Relaxed point defects in CuLi3Ga4Si8O24 (P1)

Each is one defect in a periodic cell, named by the atoms that it adds and removes. Nearby atoms may have rearranged, and its site needn't be the most stable one. Unless it was free, the lattice is the bulk crystal's, which may come from another functional.

Si in place of one O atom (Cu2Ga8Li6O47Si17, charge +6), loosely relaxed in r2SCAN:
80
Lattice="-9.5562 -0.0107 0.0019 1.7934 -8.6206 -4.9258 -1.8127 -8.6338 4.9418" pbc="T T T"
O 0.382 -8.435 -3.933
Si 0.861 -9.944 -3.725
Cu -5.743 -8.498 -3.69
Si -2.966 -10.079 -3.598
Ga -1.125 -7.366 -3.573
O -7.132 -10.104 -3.217
O -2.507 -8.615 -3.138
O -2.37 -5.733 -3.128
O -0.075 -10.792 -2.712
O -4.87 -6.403 -2.583
O -2.946 -11.115 -2.318
O -7.694 -6.347 -2.165
O -5.531 -11.562 -1.76
O -5.291 -8.829 -1.708
O -0.689 -7.145 -1.689
O -0.498 -13.037 -1.571
O -0.618 -4.399 -1.483
Si -3.996 -11.716 -1.267
Si -0.019 -11.538 -1.276
Ga -6.811 -10.008 -1.334
Si -4.667 -7.411 -1.335
Li -6.988 -4.501 -1.294
Li -6.958 -13.024 -1.219
Li -1.821 -8.754 -1.206
Si -8.68 -7.218 -1.231
Ga -2.016 -5.609 -1.183
Si -0.111 -2.916 -1.247
Si -4.391 -14.883 -1.069
Ga -1.672 -14.385 -1.137
O -3.696 -13.358 -1.111
Si -3.93 -2.999 -1.128
O -8.1 -8.684 -0.909
O -8.035 -11.437 -0.652
O -3.553 -4.512 -0.739
O -8.104 -2.92 -0.693
O -3.168 -15.802 -0.596
O -3.21 -7.279 -0.636
O -0.998 -10.738 -0.258
O -1.003 -1.976 -0.289
O -5.736 -14.932 -0.213
O -5.698 -6.966 0.019
O -8.618 -14.98 0.245
O -3.8 -11.025 0.2
O -3.786 -2.034 0.165
O -8.599 -6.502 0.285
O -6.241 -9.91 0.696
O -1.571 -5.744 0.743
O -6.277 -4.363 0.713
O -6.302 -1.574 0.71
O -1.592 -14.291 0.761
O -6.225 -12.726 0.988
O -1.339 -8.518 0.973
Si -5.48 -5.641 1.117
Si -0.963 -10.065 1.2
Si -6.159 -8.192 1.216
Ga -7.668 -3.054 1.231
Si -9.607 -14.25 1.319
Si -5.74 -14.217 1.302
Ga -7.723 -11.663 1.276
Si -4.703 -10.301 1.305
Cu -8.493 -8.248 1.286
Ga -2.701 -7.251 1.262
Si -9.595 -5.644 1.295
Li -2.756 -4.15 1.325
Li -2.776 -12.87 1.502
O -4.534 -8.642 1.64
O -9.089 -4.19 1.637
O -9.144 -12.756 1.655
O -8.945 -10.051 1.821
O -4.013 -5.798 1.776
O -1.932 -10.828 2.226
O -6.388 -6.652 2.232
O -4.694 -11.059 2.694
O -9.47 -6.511 2.679
O -7.253 -11.349 3.18
O -2.386 -7.293 3.217
Ga -8.676 -10.189 3.794
Si -10.381 -7.241 3.809
Li -3.7 -8.787 3.966
O -9.698 -8.653 4.182

Si in place of one O atom (Cu2Ga8Li6O47Si17, charge -2), loosely relaxed in r2SCAN:
80
Lattice="-9.5562 -0.0107 0.0019 1.7934 -8.6206 -4.9258 -1.8127 -8.6338 4.9418" pbc="T T T"
O 0.353 -8.503 -4.095
Si 0.911 -9.981 -3.838
Si -2.978 -10.048 -3.725
Cu -5.707 -8.33 -3.713
Ga -1.062 -7.284 -3.665
O -2.373 -8.619 -3.292
O -7.127 -10.106 -3.226
O -2.365 -5.77 -3.111
O -0.052 -10.828 -2.846
O -4.859 -6.276 -2.481
O -2.918 -10.893 -2.323
O -7.741 -6.406 -2.081
O -5.404 -11.497 -1.799
O -0.69 -7.201 -1.696
O -0.561 -12.999 -1.601
O -5.381 -8.656 -1.612
O -0.475 -4.47 -1.498
Si -0.009 -11.524 -1.377
Si 0.02 -2.959 -1.358
Li -6.627 -13.014 -1.322
Ga -6.73 -9.977 -1.268
Li -6.703 -4.344 -1.308
Si -3.818 -3.079 -1.291
Li -2.02 -8.808 -1.195
Si -4.815 -7.235 -1.157
Ga -1.923 -5.67 -1.172
Ga -1.996 -14.093 -1.125
Si -3.888 -11.425 -1.135
Si -8.705 -7.299 -1.129
O -8.187 -8.785 -0.97
O -8.038 -11.535 -0.823
O -7.994 -2.84 -0.793
O -3.268 -4.493 -0.728
O -3.187 -15.516 -0.601
O -3.303 -12.818 -0.599
O -3.257 -7.248 -0.629
O -0.999 -10.65 -0.428
O -0.929 -2.088 -0.367
O -5.772 -15.386 -0.016
O -5.757 -6.62 0.018
O -3.852 -10.4 0.114
O -3.843 -2.306 0.183
O -8.662 -15.281 0.39
O -8.668 -6.608 0.364
O -6.284 -10.349 0.534
O -6.281 -13.016 0.621
O -6.219 -4.19 0.67
O -1.568 -14.358 0.838
O -1.566 -5.795 0.79
O -6.368 -1.443 0.794
O -1.414 -8.547 0.942
Si -0.935 -10.065 1.096
Si -5.727 -14.364 1.246
Ga -7.592 -11.706 1.151
Li -2.914 -4.183 1.214
Ga -7.579 -2.968 1.181
Ga -2.85 -7.342 1.309
Si -5.696 -5.569 1.273
Si -9.596 -14.358 1.379
Li -3.025 -12.739 1.383
Si -4.89 -10.011 1.413
Cu -7.722 -8.181 1.416
Si -9.595 -5.685 1.36
O -9.023 -12.904 1.537
O -9.003 -4.22 1.521
O -8.983 -10.3 1.619
O -4.136 -8.607 1.817
O -4.158 -5.667 1.826
O -1.877 -10.973 2.077
O -4.555 -11.32 2.436
O -6.639 -5.864 2.581
O -9.563 -6.333 2.86
O -7.098 -11.928 3.006
Si -6.566 -9.132 3.032
O -2.512 -7.066 3.237
Ga -8.654 -9.861 3.603
Si -6.515 -7.109 3.694
Li -3.806 -8.505 3.766
Si -10.548 -7.246 3.787
O -10.169 -8.788 3.865

Si in place of one O atom (Cu2Ga8Li6O47Si17, charge -4), loosely relaxed in r2SCAN:
80
Lattice="-9.5562 -0.0107 0.0019 1.7934 -8.6206 -4.9258 -1.8127 -8.6338 4.9418" pbc="T T T"
Cu -5.926 -8.396 -3.703
Si 0.942 -9.805 -3.577
Ga -1.209 -7.806 -3.61
Si -3.16 -10.149 -3.546
O -7.07 -10.27 -3.117
O -2.407 -5.679 -3.045
O 0.966 -8.326 -2.895
O -0.054 -10.807 -2.727
O -2.868 -8.815 -2.748
O -2.947 -11.38 -2.485
O -4.871 -6.258 -2.519
O -7.731 -6.249 -2.061
O -5.424 -11.597 -1.781
O -5.401 -8.659 -1.666
O -0.596 -12.984 -1.56
O -0.438 -4.55 -1.553
O -0.794 -7.261 -1.528
Si 0.045 -3.012 -1.458
Li -6.783 -13.025 -1.335
Si 0.008 -11.536 -1.305
Si -8.7 -7.413 -1.348
Li -6.619 -4.39 -1.334
Si -3.898 -11.658 -1.213
Ga -6.727 -9.968 -1.244
Si -4.812 -7.244 -1.221
Ga -1.931 -5.633 -1.177
Si -3.433 -2.759 -1.16
Ga -1.995 -14.191 -1.102
Li -2.031 -8.739 -1.028
O -7.955 -2.931 -0.849
O -8.019 -11.533 -0.731
O -3.289 -4.338 -0.714
Si -1.4 -1.596 -0.712
O -3.41 -13.017 -0.561
O -7.998 -8.706 -0.609
O -3.294 -7.187 -0.604
O -0.885 -10.529 -0.405
O -3.704 -10.442 -0.142
O -5.77 -6.623 -0.073
O -5.707 -15.352 -0.026
O -8.691 -6.548 0.196
O -4.032 -1.945 0.173
O -8.637 -15.225 0.324
O -6.275 -12.99 0.622
O -6.219 -10.22 0.576
O -6.264 -4.231 0.649
O -1.451 -14.234 0.725
O -6.453 -1.519 0.687
O -1.605 -5.794 0.809
Si -4.677 -10.088 1.119
O -1.505 -8.621 1.108
Ga -7.69 -3.063 1.122
Ga -7.459 -11.648 1.245
Si -0.863 -10.083 1.157
Si -5.734 -5.625 1.2
Si -5.688 -14.33 1.251
Cu -7.583 -8.368 1.27
Ga -2.872 -7.288 1.282
Si -9.574 -5.76 1.258
Li -2.891 -4.179 1.286
Si -9.536 -14.296 1.362
Li -2.838 -13.034 1.383
O -8.826 -12.888 1.603
O -4.306 -8.592 1.57
O -9.057 -4.279 1.565
O -8.895 -10.192 1.748
O -1.674 -11.3 1.847
O -4.198 -5.684 1.783
O -4.631 -11.325 2.152
O -6.809 -6.065 2.363
O -9.537 -6.406 2.776
O -6.976 -11.366 3.109
O -7.132 -8.589 3.163
O -2.463 -7.096 3.199
Li -3.962 -8.285 3.379
Ga -8.4 -10.019 3.649
Si -6.612 -7.128 3.606
Si -10.48 -7.296 3.758
O -9.845 -8.742 3.948
O -5.054 -7.008 3.888

Si in place of one O atom (Cu2Ga8Li6O47Si17, charge +1, atomic moments summing to 0.7 μB), loosely relaxed in r2SCAN:
80
Lattice="-9.5562 -0.0107 0.0019 1.7934 -8.6206 -4.9258 -1.8127 -8.6338 4.9418" pbc="T T T"
O 0.358 -8.503 -4.005
Si -2.93 -10.007 -3.752
Si 0.921 -9.99 -3.83
Cu -5.751 -8.38 -3.708
Ga -1.055 -7.287 -3.601
O -2.399 -8.582 -3.25
O -7.106 -10.122 -3.24
O -2.379 -5.739 -3.051
O -0.044 -10.922 -2.901
O -2.865 -10.966 -2.426
O -4.873 -6.217 -2.391
O -7.71 -6.386 -2.105
O -5.359 -11.451 -1.811
O -0.706 -7.161 -1.666
O -0.528 -13.045 -1.576
O -5.398 -8.647 -1.614
Si -0.006 -11.546 -1.39
O -0.493 -4.441 -1.447
Li -6.614 -12.997 -1.343
Ga -6.732 -9.991 -1.317
Li -6.73 -4.427 -1.315
Si 0.039 -2.942 -1.346
Si -3.824 -11.453 -1.207
Li -2.016 -8.716 -1.182
Si -8.7 -7.251 -1.176
Ga -1.94 -5.601 -1.155
Si -3.883 -3.115 -1.234
Ga -1.956 -14.118 -1.072
Si -4.855 -7.228 -1.101
O -8.205 -8.767 -1.008
O -8.029 -11.521 -0.836
O -7.964 -2.854 -0.814
O -3.171 -15.561 -0.56
O -3.265 -12.818 -0.592
O -3.334 -4.466 -0.584
O -3.304 -7.243 -0.525
O -0.994 -10.65 -0.447
O -0.894 -1.978 -0.422
O -5.76 -15.371 0.049
O -3.799 -1.976 -0.05
O -3.803 -10.387 0.071
O -5.803 -6.66 0.097
O -8.654 -15.25 0.341
O -8.639 -6.591 0.332
O -6.349 -10.359 0.585
O -6.116 -4.153 0.649
O -6.285 -1.443 0.648
O -6.278 -13 0.669
O -1.513 -5.739 0.793
O -1.569 -14.365 0.854
O -1.561 -8.589 0.97
Cu -8.081 -8.514 1.049
Ga -7.643 -11.772 1.115
Si -1 -10.087 1.085
Ga -7.536 -2.969 1.147
Si -9.578 -14.361 1.346
Si -5.743 -14.35 1.321
Si -4.876 -10.305 1.277
Ga -2.731 -7.138 1.32
Si -9.521 -5.658 1.349
Si -5.672 -5.546 1.285
Li -2.801 -4.193 1.328
Li -2.87 -12.858 1.394
O -9.062 -12.882 1.535
O -8.944 -4.196 1.518
O -9.013 -10.242 1.617
O -4.139 -5.771 1.879
O -1.905 -11.019 2.06
O -4.948 -8.918 2.166
O -4.679 -11.423 2.439
O -6.628 -5.699 2.623
Si -6.646 -8.739 2.676
O -9.517 -6.349 2.821
O -7.194 -11.769 3.064
O -2.458 -7.226 3.218
Ga -8.45 -10.03 3.587
Si -10.451 -7.293 3.769
Si -6.492 -6.877 3.764
O -9.859 -8.76 3.913
Li -3.728 -8.645 3.886

Si in place of one O atom (Cu2Ga8Li6O47Si17, charge +3, atomic moments summing to 0.7 μB), loosely relaxed in r2SCAN:
80
Lattice="-9.5562 -0.0107 0.0019 1.7934 -8.6206 -4.9258 -1.8127 -8.6338 4.9418" pbc="T T T"
O 0.329 -8.521 -4.033
Si 0.865 -10.01 -3.795
Cu -5.788 -8.475 -3.703
Si -2.975 -10.063 -3.647
Ga -1.105 -7.384 -3.58
O -7.161 -10.205 -3.222
O -2.487 -8.621 -3.141
O -2.375 -5.73 -3.09
O -0.082 -10.854 -2.782
O -4.915 -6.273 -2.505
O -2.897 -11.135 -2.387
O -7.685 -6.591 -2.265
O -5.464 -11.579 -1.786
O -5.32 -8.771 -1.687
O -0.665 -7.21 -1.692
O -0.541 -13.051 -1.61
O -0.542 -4.431 -1.527
Ga -6.8 -10.027 -1.371
Si -3.927 -11.668 -1.282
Si -0.019 -11.563 -1.324
Si -4.768 -7.328 -1.28
Li -6.817 -4.327 -1.318
Si -0.022 -2.937 -1.313
Ga -1.728 -14.37 -1.15
Li -6.883 -13.008 -1.225
Li -1.886 -8.721 -1.159
Si -8.651 -7.307 -1.172
Ga -1.949 -5.622 -1.159
Si -3.906 -2.989 -1.166
Si -4.41 -14.71 -1.02
O -3.567 -13.244 -0.866
O -8.076 -8.765 -0.844
O -8.041 -11.516 -0.703
O -3.26 -7.218 -0.666
O -3.405 -4.441 -0.714
O -8.04 -2.866 -0.743
O -3.23 -15.735 -0.636
O -0.999 -10.753 -0.329
O -0.987 -2.073 -0.34
O -5.747 -14.842 -0.146
O -5.756 -6.888 0.042
O -8.654 -14.9 0.12
O -3.721 -10.896 0.13
O -3.789 -1.957 0.087
O -8.575 -6.41 0.179
O -6.214 -10.062 0.623
O -6.173 -4.255 0.556
O -6.312 -1.579 0.735
O -1.592 -14.365 0.772
O -1.559 -5.795 0.768
O -1.554 -8.599 0.892
O -6.218 -12.678 1.005
Si -0.946 -10.057 1.142
Si -5.611 -5.607 1.132
Si -6.335 -8.439 1.226
Ga -2.821 -7.285 1.234
Ga -7.641 -3.089 1.155
Si -9.596 -14.342 1.327
Ga -7.788 -11.652 1.273
Si -4.662 -10.292 1.258
Si -9.548 -5.749 1.275
Li -2.772 -4.209 1.292
Si -5.753 -14.162 1.37
Li -2.729 -12.904 1.476
O -4.54 -8.655 1.545
O -9.116 -12.875 1.708
O -8.986 -10.176 1.727
O -9.023 -4.301 1.688
O -4.117 -5.807 1.785
O -1.924 -10.889 2.149
O -6.64 -6.006 2.356
O -4.667 -11.045 2.648
O -9.491 -6.707 2.634
Cu -7.85 -7.993 2.668
O -7.235 -11.474 3.166
O -2.486 -7.282 3.182
Ga -8.522 -9.984 3.733
Si -10.498 -7.305 3.793
Li -3.827 -8.82 3.908
O -10.021 -8.756 4.246

Si in place of one Cu atom (CuGa8Li6O48Si17, charge +3), loosely relaxed in r2SCAN:
80
Lattice="-9.5562 -0.0107 0.0019 1.7934 -8.6206 -4.9258 -1.8127 -8.6338 4.9418" pbc="T T T"
O -4.565 -9.811 -4.192
O 0.275 -8.488 -4.037
Si 0.826 -9.95 -3.871
Si -5.892 -8.749 -3.838
Si -2.932 -9.921 -3.666
Ga -1.089 -7.255 -3.602
O -7.089 -9.847 -3.362
O -2.436 -8.519 -3.132
O -2.31 -5.685 -3.108
O 0.046 -10.916 -2.856
O -2.924 -11.024 -2.484
O -4.84 -5.941 -2.465
O -5.457 -8.386 -2.239
O -7.752 -6.276 -1.978
O -5.44 -11.408 -1.917
O -0.682 -7.153 -1.654
O -0.553 -13.069 -1.558
Si 0.004 -11.587 -1.364
Li -6.595 -4.482 -1.359
O -0.477 -4.451 -1.438
Li -6.728 -13.026 -1.277
Si -3.879 -11.528 -1.266
Ga -6.796 -10.017 -1.256
Si -4.788 -7.104 -1.343
Si 0.051 -2.962 -1.331
Si -3.82 -2.929 -1.233
Ga -2.014 -14.22 -1.139
Li -1.92 -8.678 -1.139
Si -8.706 -7.249 -1.082
Ga -1.946 -5.604 -1.135
O -8.124 -8.741 -1.029
O -7.994 -11.504 -0.808
O -3.384 -12.95 -0.732
O -3.291 -7.238 -0.701
O -3.284 -4.324 -0.667
O -7.943 -2.856 -0.713
O -3.296 -15.763 -0.61
O -0.921 -10.662 -0.398
O -0.881 -1.989 -0.415
O -5.767 -6.806 -0.079
O -5.812 -15.35 0.044
O -3.825 -10.455 -0.04
O -3.875 -1.858 0.006
O -8.67 -6.649 0.445
O -8.633 -15.583 0.638
O -6.137 -12.822 0.623
O -6.297 -10.056 0.601
O -6.158 -4.368 0.682
O -1.527 -14.405 0.789
O -1.614 -5.846 0.829
O -1.444 -8.564 1
Ga -7.565 -11.678 1.134
Si -0.895 -10.056 1.113
Si -5.651 -14.22 1.231
Si -4.756 -10 1.223
Si -5.684 -5.813 1.234
Ga -7.594 -3.334 1.151
Li -2.82 -12.842 1.317
Cu -7.618 -8.358 1.253
Ga -2.889 -7.375 1.306
Li -2.885 -4.324 1.317
Si -9.583 -14.384 1.436
O -8.918 -12.95 1.445
Si -9.647 -5.78 1.421
O -9.085 -4.285 1.629
O -8.909 -10.179 1.71
O -4.263 -8.586 1.776
O -4.156 -5.836 1.837
O -1.788 -11.008 2.091
O -6.695 -6.25 2.444
O -4.701 -11.038 2.482
O -9.568 -6.415 2.948
O -7.189 -11.543 3.11
O -7.14 -8.694 3.273
O -2.468 -7.258 3.334
Ga -8.408 -10.068 3.558
Li -3.861 -8.66 3.761
Si -6.629 -7.241 3.75
Si -10.524 -7.292 3.897
O -9.8 -8.743 4.31

Si in place of one Cu atom (CuGa8Li6O48Si17, charge +2, atomic moments summing to 0.6 μB), loosely relaxed in r2SCAN:
80
Lattice="-9.5562 -0.0107 0.0019 1.7934 -8.6206 -4.9258 -1.8127 -8.6338 4.9418" pbc="T T T"
O -4.543 -9.919 -4.171
O 0.384 -8.44 -4.013
Si 0.9 -9.923 -3.836
Si -5.798 -8.797 -3.742
Si -2.909 -9.961 -3.64
Ga -1.066 -7.252 -3.633
O -7.017 -9.967 -3.325
O -2.42 -8.533 -3.169
O -2.352 -5.712 -3.104
O 0.065 -10.859 -2.831
O -4.863 -6.187 -2.495
O -2.919 -11.008 -2.413
O -7.731 -6.326 -2.144
O -5.443 -11.5 -1.858
O -5.355 -8.691 -1.91
O -0.669 -7.147 -1.704
O -0.566 -13.033 -1.6
O -0.512 -4.415 -1.468
Si 0.017 -11.567 -1.36
Si -4.779 -7.249 -1.279
Li -6.666 -4.466 -1.345
Si 0.033 -2.932 -1.329
Ga -1.992 -14.231 -1.163
Li -6.75 -13.091 -1.223
Si -3.891 -11.572 -1.236
Ga -6.741 -10.013 -1.195
Si -8.668 -7.26 -1.196
Ga -1.956 -5.616 -1.162
Si -3.853 -2.957 -1.211
O -8.131 -8.763 -1.099
Li -1.883 -8.666 -1.141
O -3.4 -13.008 -0.756
O -7.994 -11.516 -0.77
O -3.263 -7.259 -0.671
O -3.342 -4.381 -0.698
O -7.97 -2.833 -0.708
O -3.264 -15.809 -0.632
O -0.914 -10.672 -0.374
O -0.888 -1.971 -0.386
O -5.767 -6.798 -0.074
O -5.776 -15.268 -0.043
O -3.844 -10.561 0.037
O -3.843 -1.932 0.061
O -8.659 -14.944 0.273
O -8.617 -6.62 0.317
O -6.32 -10.075 0.678
O -6.178 -4.353 0.691
O -1.615 -14.323 0.78
O -6.224 -12.856 0.754
O -1.588 -5.834 0.772
O -1.448 -8.546 0.928
Si -0.9 -10.026 1.119
Ga -7.614 -11.655 1.189
Cu -7.658 -8.318 1.246
Si -5.675 -5.795 1.216
Ga -7.609 -3.29 1.178
Si -5.705 -14.284 1.253
Si -9.634 -14.222 1.345
Li -2.9 -12.837 1.301
Si -4.769 -10.026 1.268
Ga -2.878 -7.374 1.303
Si -9.606 -5.799 1.326
Li -2.852 -4.338 1.298
O -9.085 -12.75 1.619
O -9.078 -4.305 1.601
O -8.921 -10.084 1.732
O -4.257 -8.602 1.769
O -4.144 -5.818 1.812
O -1.818 -10.923 2.117
O -6.668 -6.293 2.406
O -4.709 -11.044 2.537
O -9.514 -6.545 2.774
O -7.221 -11.518 3.156
O -7.129 -8.715 3.312
O -2.459 -7.237 3.268
Ga -8.462 -10.022 3.593
Si -6.601 -7.252 3.729
Li -3.779 -8.675 3.761
Si -10.501 -7.208 3.861
O -9.857 -8.674 4.363

Si in place of one Ga atom (Cu2Ga7Li6O48Si17, charge +1), loosely relaxed in r2SCAN:
80
Lattice="-9.5562 -0.0107 0.0019 1.7934 -8.6206 -4.9258 -1.8127 -8.6338 4.9418" pbc="T T T"
O 0.358 -8.522 -3.986
Si 0.908 -10.009 -3.783
Si -2.978 -10.062 -3.692
Cu -5.857 -8.35 -3.701
Ga -1.075 -7.35 -3.645
O -7.102 -10.132 -3.224
O -2.43 -8.623 -3.224
O -2.376 -5.75 -2.959
O -0.041 -10.906 -2.813
O -4.918 -6.212 -2.523
O -2.925 -11.008 -2.37
O -7.798 -6.323 -2.113
O -5.442 -11.519 -1.8
O -5.273 -8.682 -1.661
O -0.556 -13.056 -1.555
O -0.766 -7.038 -1.648
O -0.705 -4.465 -1.485
Li -6.722 -12.993 -1.286
Si 0.009 -11.578 -1.326
Ga -6.729 -9.928 -1.29
Li -6.717 -4.415 -1.302
Si -3.849 -2.989 -1.254
Si -0.034 -2.989 -1.32
Ga -1.993 -14.236 -1.165
Si -3.906 -11.577 -1.208
Li -1.957 -8.79 -1.168
Si -8.73 -7.247 -1.161
Si -4.788 -7.21 -1.243
Si -1.975 -5.611 -1.186
O -8.234 -8.755 -1.084
O -3.227 -4.448 -0.87
O -8.003 -11.509 -0.767
O -8.038 -2.95 -0.782
O -3.389 -13.013 -0.711
O -3.201 -7.055 -0.72
O -3.258 -15.829 -0.629
O -0.939 -2.052 -0.354
O -0.943 -10.696 -0.344
O -5.748 -6.662 -0.063
O -5.733 -15.251 -0.019
O -3.832 -10.586 0.082
O -3.793 -2.128 0.121
O -8.69 -15.246 0.331
O -8.645 -6.622 0.349
O -6.359 -10.065 0.648
O -1.572 -5.758 0.581
O -6.311 -1.502 0.633
O -6.229 -4.273 0.75
O -1.618 -14.392 0.785
O -6.175 -12.842 0.787
O -1.513 -8.578 0.925
Ga -7.621 -11.647 1.175
Si -0.929 -10.056 1.156
Si -4.816 -9.992 1.232
Si -5.704 -5.696 1.244
Ga -7.615 -3.034 1.171
Si -9.617 -14.33 1.321
Si -5.711 -14.283 1.282
Li -2.869 -12.83 1.251
Cu -7.694 -8.356 1.259
Ga -2.909 -7.338 1.281
Si -9.611 -5.7 1.29
Li -2.882 -4.175 1.341
O -9.03 -12.867 1.51
O -9.056 -4.233 1.516
O -8.939 -10.155 1.735
O -4.309 -8.542 1.68
O -4.146 -5.734 1.796
O -1.865 -11.012 2.106
O -6.662 -6.274 2.427
O -4.724 -10.945 2.553
O -9.635 -6.375 2.765
O -7.212 -11.576 3.135
O -2.527 -7.19 3.213
O -7.12 -8.713 3.307
Ga -8.532 -9.977 3.659
Li -3.765 -8.71 3.75
Si -6.597 -7.256 3.73
Si -10.536 -7.294 3.758
O -9.988 -8.782 3.917
